Relaxed structures: amorphous Ta47Bi19Hf18Ti16 oxide

A learned potential made each cell by melting and quenching, and DFT then relaxed it at 0 K.

A cell of the glass, with its volume free (Bi6Hf6O66Ta14Ti5), relaxed in r2SCAN+rVV10:
97
Lattice="10.7738 0 0 0 10.7738 0 0 0 10.7738" pbc="T T T"
O 6.078 3.014 0.028
Ta 9.798 6.203 0.008
O 10.324 8.036 0.088
O 2.768 2.587 0.398
O 1.313 10.715 0.403
O 5.548 6.989 0.505
Ti 8.317 2.822 0.552
O 0.653 4.763 0.757
O 3.359 5.412 0.836
Ta 3.022 0.718 0.893
Ta 3.623 7.318 1.033
Ta 7.611 9.827 1.037
O 3.664 9.625 1.373
O 9.756 2.638 1.511
O 7.425 1.492 1.584
O 7.728 8.129 1.593
O 7.488 4.153 1.704
O 1.805 7.414 1.657
Hf 7.115 6.153 1.835
O 9.344 5.986 1.902
Bi 5.672 3.072 2.247
O 6.237 10.254 2.233
O 8.972 10.382 2.34
O 3.721 1.153 2.62
O 1.416 2.184 2.604
Hf 0.146 3.725 2.669
O 5.498 5.279 2.806
O 4.271 7.582 2.901
Ti 7.907 0.734 3.333
O 0.705 5.643 3.346
Ti 1.519 7.595 3.382
Bi 4.385 9.776 3.387
O 10.489 8.01 3.511
O 7.678 6.361 3.726
O 2.04 9.382 3.651
O 6.489 1.833 4.025
Ta 9.547 6.37 3.99
O 3.315 4.215 4.139
O 9.425 4.312 4.1
Hf 2.621 2.306 4.194
O 9.21 1.633 4.319
Hf 4.495 6.008 4.352
Bi 0.261 10.267 4.513
O 0.888 3.431 4.73
O 2.604 6.667 4.675
O 7.128 10.334 4.774
O 4.227 1.374 5.133
Ti 1.504 5.116 5.169
O 5.861 7.604 5.303
O 7.223 3.84 5.404
O 8.719 7.726 5.431
O 1.594 0.974 5.484
Ta 8.905 3.078 5.614
O 10.768 6.168 5.654
Ta 5.947 1.058 5.799
Ta 7.175 8.757 6.027
O 4.844 5.164 6.208
O 0.733 9.068 6.151
O 7.673 1.66 6.577
O 2.281 4.495 6.73
Bi 6.943 5.448 6.805
O 5.845 10.12 6.791
O 9.211 4.503 7.026
O 8.7 9.811 7.085
O 10.027 2.222 7.201
Bi 10.182 7.847 7.172
O 3.071 7.16 7.259
O 4.99 1.588 7.532
Bi 1.712 1.296 7.616
Ta 3.59 5.389 7.799
O 7.254 7.837 7.803
O 3.102 10.335 8.1
Hf 8.747 0.742 8.193
O 6.841 3.835 8.242
Ti 2.835 8.516 8.436
O 0.053 0.234 8.602
O 4.821 8.535 8.624
Ta 9.942 3.815 8.714
O 5.345 6.039 8.663
O 0.982 8.662 8.833
Hf 5.2 10.5 8.768
Ta 5.643 2.74 9.035
O 3.946 3.716 8.955
O 10.47 5.754 9.034
O 6.831 0.991 9.061
O 0.934 3.344 9.161
O 2.337 5.666 9.221
Ta 6.289 7.499 9.477
O 9.041 2.262 9.574
Ta 0.083 9.754 10.132
O 3.072 8.033 10.199
O 6.49 9.386 10.171
O 9.011 10.299 10.227
O 4.301 0.763 10.278
O 8.959 4.423 10.338
O 7.952 6.694 10.28
Ta 2.209 4.293 10.523

A cell of the glass, with its volume free (Bi6Hf5O69Ta16Ti5), relaxed in r2SCAN+rVV10:
101
Lattice="11.1853 0 0 0 11.1853 0 0 0 11.1853" pbc="T T T"
O 0.99 1.865 0.038
O 0.157 8.946 0.127
O 3.655 3.49 0.333
O 8.915 7.676 0.263
O 6.886 3.418 0.594
Ta 10.858 7.253 0.825
O 5.225 0.437 0.946
Ta 5.147 2.464 0.915
O 2.322 10.938 0.939
O 7.162 9.379 0.988
Ta 2.845 7.792 1.097
O 10.194 0.197 1.221
Bi 1.535 3.753 1.359
O 9.278 3.144 1.483
O 8.084 5.479 1.493
O 3.796 6.458 1.903
O 3.936 9.134 1.881
O 7.697 1.092 2.159
O 1.309 7.959 2.167
O 0.087 5.779 2.255
Bi 7.862 7.606 2.348
Ti 6.852 10.657 2.327
Ta 3.68 11.016 2.269
Ta 9.601 1.432 2.439
O 3.72 1.849 2.355
Ta 7.526 3.88 2.552
O 9.974 7.855 2.572
O 5.707 3.295 2.731
O 0.223 2.241 2.866
O 3.056 4.334 2.897
O 5.38 10.776 3.404
O 7.986 9.858 3.554
O 2.473 10.961 3.725
O 8.595 2.874 3.835
O 7.392 5.207 3.847
Ti 3.569 5.937 3.77
Ta 0.276 7.009 3.815
Ti 3.836 3.009 4.024
O 9.971 0.581 4.174
O 5.181 6.786 4.285
O 1.851 6.188 4.409
O 0.638 8.818 4.534
Ta 0.494 1.896 4.745
O 2.186 2.672 4.813
O 4.866 1.839 4.974
O 4.343 4.584 4.952
O 3.211 8.293 4.956
O 10.265 6.566 5.184
Ta 2.12 9.757 5.196
Hf 8.711 10.516 5.399
Hf 6.206 5.452 5.46
O 10.497 2.945 5.633
O 7.626 1.145 5.664
O 7.483 7.106 5.743
O 0.957 0.346 5.778
Ta 8.345 2.968 5.802
O 4.083 10.523 5.942
Ta 5.601 0.471 6.006
O 6.601 3.538 5.986
Bi 5.144 8.422 6.044
O 6.818 10.085 6.069
O 9.49 8.869 6.284
O 8.681 4.901 6.548
Ta 9.099 7.109 6.675
O 9.75 0.09 7.144
O 1.672 9.616 7.105
O 5.625 6.203 7.306
O 8.843 2.622 7.62
Hf 0.553 0.073 7.773
O 5.492 0.918 7.783
O 4.07 8.581 7.979
O 10.181 6.211 8.119
O 1.377 1.818 8.229
Ti 9.462 4.349 8.18
O 0.112 4.121 8.308
O 7.888 7.599 8.485
O 2.511 5.585 8.595
O 0.973 7.638 8.734
Ta 2.436 8.774 8.821
Bi 8.616 0.606 8.926
Ta 6.386 6.184 9.035
Bi 3.549 3.767 9.271
O 7.905 4.97 9.318
Ta 0.779 5.791 9.285
O 1.676 10.47 9.413
O 10.714 0.706 9.537
Ti 0.378 2.562 9.606
O 9.21 9.783 9.597
Bi 4.84 0.043 9.702
O 6.7 10.288 9.663
O 5.136 5.037 9.772
O 9.717 3.11 9.9
O 5.325 2.045 10.196
Ta 7.79 8.748 10.213
O 1.431 4.092 10.297
O 6.191 7.493 10.347
O 3.222 8.451 10.512
O 10.37 5.666 10.778
Hf 8.749 4.379 11.106
O 1.431 6.58 11.16
Hf 0.576 10.94 11.181

A cell of the glass, with its volume free (Bi6Hf6O66Ta14Ti5), relaxed in r2SCAN+rVV10:
97
Lattice="11.016 0 0 0 11.016 0 0 0 11.016" pbc="T T T"
O 4.371 4.567 0.409
Ti 8.681 2.772 0.508
O 9.008 4.729 0.51
Ta 1.122 7.321 0.468
O 3.579 1.79 0.62
O 7.863 8.573 0.568
Ta 8.505 6.484 0.81
O 7.972 0.821 0.884
O 10.322 7.305 0.947
Ta 8.827 10.176 0.913
Bi 1.366 2.612 0.954
O 1.558 9.113 0.961
O 1.122 0.514 1.215
O 6.93 3.113 1.282
O 10.172 2.472 1.402
Bi 5.654 1.187 1.554
O 6.845 5.921 1.578
O 1.937 6.343 1.874
Hf 5.548 4.41 1.969
O 3.834 10.728 2.335
O 9.627 9.971 2.517
O 6.093 8.244 2.673
O 4.734 2.781 2.942
O 8.524 7.075 2.97
O 4.835 5.98 3.119
Bi 1.776 0.013 3.237
O 1.823 2.213 3.233
O 6.339 10.907 3.205
Ta 4.838 9.434 3.307
Ti 2.967 6.446 3.383
O 3.384 8.27 3.456
Ta 6.726 6.628 3.648
O 6.967 4.737 4.036
O 2.933 4.603 4.19
Bi 10.574 3.011 4.324
Bi 9.852 8.415 4.25
Ta 3.632 2.773 4.597
O 1.821 6.748 4.74
O 7.504 1.679 4.842
O 3.335 0.911 4.866
O 10.749 0.899 4.881
O 8.232 9.652 4.922
O 5.201 9.818 5.125
Ta 6.948 10.941 5.098
O 6.221 7.248 5.327
O 5.191 2.991 5.578
O 0.556 4.374 5.646
O 9.211 6.802 5.641
Hf 7.138 3.507 5.78
O 9.201 3.344 5.932
Ta 2.159 5.321 6.03
O 1.556 10.204 6.133
O 2.713 3.311 6.323
O 4.053 5.992 6.344
O 10.315 9.287 6.457
Ta 10.818 0.138 6.649
Bi 3.6 10.593 6.67
O 7.093 5.413 6.916
O 6.447 0.155 6.959
Ti 5.576 6.576 7.028
O 1.08 6.601 7.097
O 0.456 1.93 7.196
Ta 8.713 6.598 7.378
O 9.189 0.772 7.493
O 7.426 2.761 7.656
Hf 0.85 8.564 7.658
O 2.904 8.63 7.692
O 7.582 8.021 7.798
O 3.067 1.317 7.949
Hf 9.641 2.883 7.914
Ti 1.906 2.862 7.994
O 9.487 4.944 8.129
O 2.266 4.917 8.153
O 10.25 7.28 8.42
O 5.294 7.95 8.386
O 0.557 10.489 8.491
Hf 7.318 0.945 8.554
Ti 0.294 5.538 8.583
O 5.109 5.379 8.721
O 0.332 3.617 8.887
O 3.194 3.181 9.505
Hf 3.665 8.499 9.547
O 7.653 10.163 9.53
O 5.558 1.167 9.661
O 8.785 2.253 9.746
Ta 3.682 5.058 9.727
Ta 6.9 8.449 9.659
O 1.346 8.482 9.725
Ta 3.697 1.292 9.842
O 1.47 1.374 10.002
O 7.789 6.72 10.044
O 3.141 10.431 10.004
O 0.752 5.829 10.27
O 3.132 6.787 10.425
Ta 1.082 10.492 10.461
O 5.338 8.877 10.647
O 10.234 10.25 10.725

A cell of the glass, with its volume free (Bi6Hf6O71Ta16Ti5), relaxed in r2SCAN+rVV10:
104
Lattice="11.5514 0 0 0 11.5514 0 0 0 11.5514" pbc="T T T"
Ta 10.56 0.234 0.071
Ti 4.673 0.591 0.074
O 5.485 2.295 0.08
Ta 5.308 7.548 0.133
Ti 2.203 9.54 0.119
O 3.789 8.564 0.194
O 2.731 1.738 0.471
O 10.3 9.895 0.591
Ta 6.933 3.152 0.75
Ta 1.085 5.831 0.665
O 0.953 7.956 0.71
Ti 10.633 8.218 1.231
O 6.586 8.588 1.209
O 7.9 1.806 1.525
O 5.168 6.46 1.599
O 10.378 0.818 1.768
O 4.484 0.207 1.941
O 2.025 4.881 1.9
O 11.08 6.259 1.904
O 2.105 10.15 1.898
O 6.247 4.095 2.169
O 9.223 7.952 2.499
Bi 2.41 1.077 2.599
O 3.014 7.432 2.84
O 7.176 10.773 2.796
O 11.538 8.527 3.049
Hf 7.46 8.708 3.046
Ti 1.815 8.78 3.085
Bi 8.377 0.988 3.385
O 3.628 2.757 3.397
O 5.309 9.171 3.549
Ta 4.702 6.929 3.591
Ta 5.238 11.119 3.714
O 0.988 2.848 3.828
Hf 2.315 4.404 3.85
Ta 10.83 6.795 3.835
O 6.087 1.291 3.943
Hf 5.552 3.303 3.896
O 4.304 5.118 3.903
O 6.621 7.15 4.023
O 7.713 3.127 4.088
O 3.457 0.034 4.253
O 9.573 5.49 4.344
O 0.844 5.953 4.28
O 0.603 0.102 4.606
O 2.131 9.149 4.753
O 7.888 9.35 5.003
Ti 0.269 1.793 5.096
Hf 8.942 3.919 5.308
O 10.11 2.347 5.395
O 4.379 7.521 5.356
O 10.262 7.99 5.375
O 5.468 10.676 5.651
O 5.732 3.827 5.811
O 2.51 4.251 5.842
Hf 5.912 8.721 5.821
Bi 2.13 10.856 5.931
O 1.402 1.759 6.531
Ta 9.148 9.009 6.488
O 7.552 8.029 7.038
O 9.247 10.89 6.972
O 8.303 4.256 7.109
O 0.543 9.677 7.126
O 4.092 2.4 7.392
Ta 2.131 3.334 7.427
Ta 5.097 4.214 7.525
O 5.625 6.034 7.456
O 0.442 4.06 7.801
O 5.31 8.719 7.809
Bi 5.074 0.581 8.095
O 7.144 1.246 8.174
O 9.809 8.339 8.231
O 3.348 4.702 8.291
Ta 6.354 7.365 8.633
Ta 8.727 0.27 8.661
O 1.87 11.493 8.675
O 6.298 3.751 8.856
Ta 0.614 10.155 8.88
O 9.484 2.48 8.985
Ta 8.254 4.044 8.988
O 8.03 6.201 9.001
Bi 2.513 6.849 9.022
O 0.294 6.701 9.118
O 7.789 10.333 9.107
O 1.779 2.618 9.315
O 10.579 11.112 9.269
O 9.99 4.889 9.369
Ta 10.02 6.849 9.4
Hf 11.366 3.368 9.63
O 4.022 1.265 9.833
O 1.711 8.882 9.828
O 4.996 6.655 9.95
O 6.766 8.223 10.349
Ta 2.072 1.03 10.436
O 8.881 0.551 10.745
O 0.08 1.7 10.826
O 7.907 4.025 10.946
O 2.464 6.141 10.951
O 5.94 11.098 11.034
O 9.91 7.44 11.143
O 3.23 10.946 11.063
O 0.858 10.99 11.107
O 0.22 4.527 11.212
Bi 7.691 9.976 11.285

A cell of the glass, with its volume free (Bi6Hf6O66Ta14Ti5), relaxed in r2SCAN+rVV10:
97
Lattice="10.8665 0 0 0 10.8665 0 0 0 10.8665" pbc="T T T"
Ti 1.486 8.743 0.175
O 9.236 0.664 0.333
Hf 7.179 1.092 0.29
O 3.523 3.933 0.429
O 3.414 8.527 0.445
Ta 9.091 7.368 0.58
O 7.52 3.121 0.666
O 7.457 6.531 0.75
Hf 4.198 10.445 0.655
O 6.166 10.252 0.859
O 4.979 1.738 1.028
Hf 0.238 0.67 1.243
O 1.313 5.031 1.197
Bi 5.372 6.172 1.19
O 0.222 7.833 1.189
O 1.991 10.277 1.328
O 1.621 2.185 1.464
Ta 2.428 3.724 2.13
O 7.162 1.306 2.378
Ta 7.585 3.325 2.509
O 9.037 7.965 2.488
O 10.069 1.616 2.622
O 5.044 7.927 2.643
O 6.377 4.789 2.712
O 3.896 10.838 2.658
O 9.248 4.078 2.914
O 3.387 5.706 2.926
Bi 7.06 9.383 3.006
O 0.192 10.098 2.967
O 1.912 8.245 3.111
Hf 5.207 1.458 3.207
O 3.988 3.15 3.18
Ta 10.814 7.871 3.29
Ti 2.264 10.208 3.321
O 0.09 6.066 3.464
O 1.341 3.761 3.744
Ta 3.559 7.301 3.86
O 1.57 0.829 4.211
O 6.58 2.742 4.167
O 8.784 10.503 4.195
Ta 10.342 0.748 4.288
Ta 10.475 4.314 4.371
O 5.834 10.642 4.386
O 3.342 9.37 4.715
Bi 5.193 4.326 4.819
O 7.356 8.387 4.914
O 5.071 6.741 4.985
O 4.197 1.464 5.132
O 10.133 2.511 5.13
O 8.991 5.385 5.233
O 10.273 8.025 5.152
O 2.352 6.813 5.323
Ti 4.608 10.408 5.733
O 10.714 10.576 5.897
Bi 2.424 2.113 6.049
Hf 8.88 9.467 6.026
O 0.387 4.865 6.144
O 3.21 4.299 6.19
Ti 6.305 7.502 6.158
O 5.278 8.859 6.637
O 7.95 0.19 6.658
Ta 9.588 6.336 6.747
O 2.725 0.013 6.867
O 6.23 3.151 6.92
Ta 2.106 5.69 6.889
O 8.241 7.655 7.004
Bi 1.202 9.075 7.001
O 6.292 5.841 7.135
O 5.1 0.386 7.378
O 0.422 6.894 7.485
O 3.219 7.055 7.749
Hf 6.843 1.282 7.782
O 10.004 9.3 7.931
O 8.786 5.176 8.008
Bi 10.216 3.024 8.172
Ta 6.864 4.388 8.166
O 3.482 2.237 8.4
Ti 3.56 0.181 8.556
O 8.098 2.809 8.593
O 1.799 4.841 8.632
O 10.513 1.009 8.703
O 2.193 9.466 9.002
O 7.734 0.121 9.276
Ta 3.731 7.919 9.384
O 4.614 9.703 9.41
Ta 9.544 10.431 9.42
O 5.566 4.134 9.506
O 5.853 1.57 9.615
O 5.142 6.907 9.891
Ta 4.319 2.657 10.123
O 10.82 3.639 10.093
O 1.948 7.072 10.104
O 3.229 0.881 10.31
Ta 0.865 5.303 10.276
O 10.083 6.235 10.267
O 8.729 8.813 10.444
O 0.215 10.025 10.585

A cell of the glass, with its volume free (Bi6Hf5O69Ta16Ti5), relaxed in r2SCAN+rVV10:
101
Lattice="11.1195 0 0 0 11.1195 0 0 0 11.1195" pbc="T T T"
O 8.505 2.062 0.071
O 7.246 7.275 0.127
O 7.965 10.672 0.209
O 4.848 6.487 0.329
Hf 5.975 10.602 0.352
Ti 4.003 4.691 0.499
Ta 1.03 6.64 0.51
Hf 3.58 1.637 0.608
O 4.793 8.969 0.607
O 10.82 0.189 0.801
O 5.9 4.348 0.805
O 5.573 1.358 1.044
O 2.315 11.004 0.957
Ta 9.077 0.718 1.232
O 2.305 7.813 1.214
O 8.535 5.236 1.411
O 10.547 7.464 1.408
Ta 6.758 5.863 1.527
O 3.169 3.514 1.691
Ta 10.276 4.558 1.709
O 10.172 2.73 1.916
Ta 4.088 7.845 1.97
O 0.97 5.356 2.109
O 3.688 5.935 2.354
O 6.006 7.534 2.426
O 9.019 9.917 2.431
O 6.208 10.403 2.45
O 3.648 1.03 2.687
O 0.765 9.356 2.795
Ta 10.188 8.615 2.946
O 8.395 1.292 2.97
Hf 2.267 10.606 2.979
Ti 5.441 0.969 3.137
O 3.599 9.126 3.25
O 6.653 5.246 3.348
O 5.981 2.633 3.417
Ta 2.569 4.683 3.386
O 9.858 4.62 3.625
O 8.63 7.595 3.619
Hf 7.077 8.945 3.59
Ti 9.196 2.747 3.806
O 1.319 3.289 3.779
O 4.081 4.189 4.38
O 1.289 0.395 4.47
Ta 5.939 4.053 4.729
O 2.131 5.93 4.751
O 5.356 0.49 4.905
O 7.919 3.45 4.947
O 5.982 8.071 4.947
O 10.269 2.106 5.043
O 10.45 9.011 4.951
O 7.806 10.029 5.186
Ta 1.119 2.133 5.302
Bi 8.809 5.67 5.324
O 3.019 1.998 5.375
O 10.796 6.399 5.779
O 6.061 5.551 6.029
Bi 7.309 1.013 6.219
O 5.705 2.749 6.229
Ta 9.233 9.311 6.302
O 1.284 3.885 6.457
Ta 1.263 5.845 6.496
Ta 4.294 1.386 6.586
Ta 6.125 7.373 6.689
O 7.983 7.878 6.79
O 9.402 0.013 6.894
O 3.335 10.789 6.954
O 0.664 1.323 7.118
Bi 1.292 10.01 7.143
O 9.21 4.685 7.227
O 1.824 7.719 7.281
O 4.949 8.649 7.301
O 5.713 0.355 7.648
O 3.008 5.569 7.924
O 10.312 8.921 7.875
O 3.578 2.295 8.012
Ta 10.144 1.442 8.207
O 8.238 1.853 8.246
O 0.531 5.611 8.371
O 6.164 6.638 8.614
Hf 4.308 10.088 8.644
Bi 2.105 3.594 8.844
Ta 9.773 4.993 8.948
Ti 2.387 6.968 8.907
O 10.649 3.082 8.982
O 9.226 6.768 9.227
O 2.052 10.259 9.176
O 10.661 0.17 9.413
O 3.775 8.051 9.45
O 6.148 9.449 9.639
O 8.202 4.391 9.832
Bi 7.004 2.743 9.892
Bi 9.828 8.572 9.928
Ta 5.752 7.623 10.109
O 0.76 7.72 10.057
O 4.416 0.237 10.278
O 3.971 3.341 10.44
O 1.827 1.758 10.46
Ti 1.16 0.141 10.617
O 2.445 5.66 10.649
O 10.819 5.122 11.024
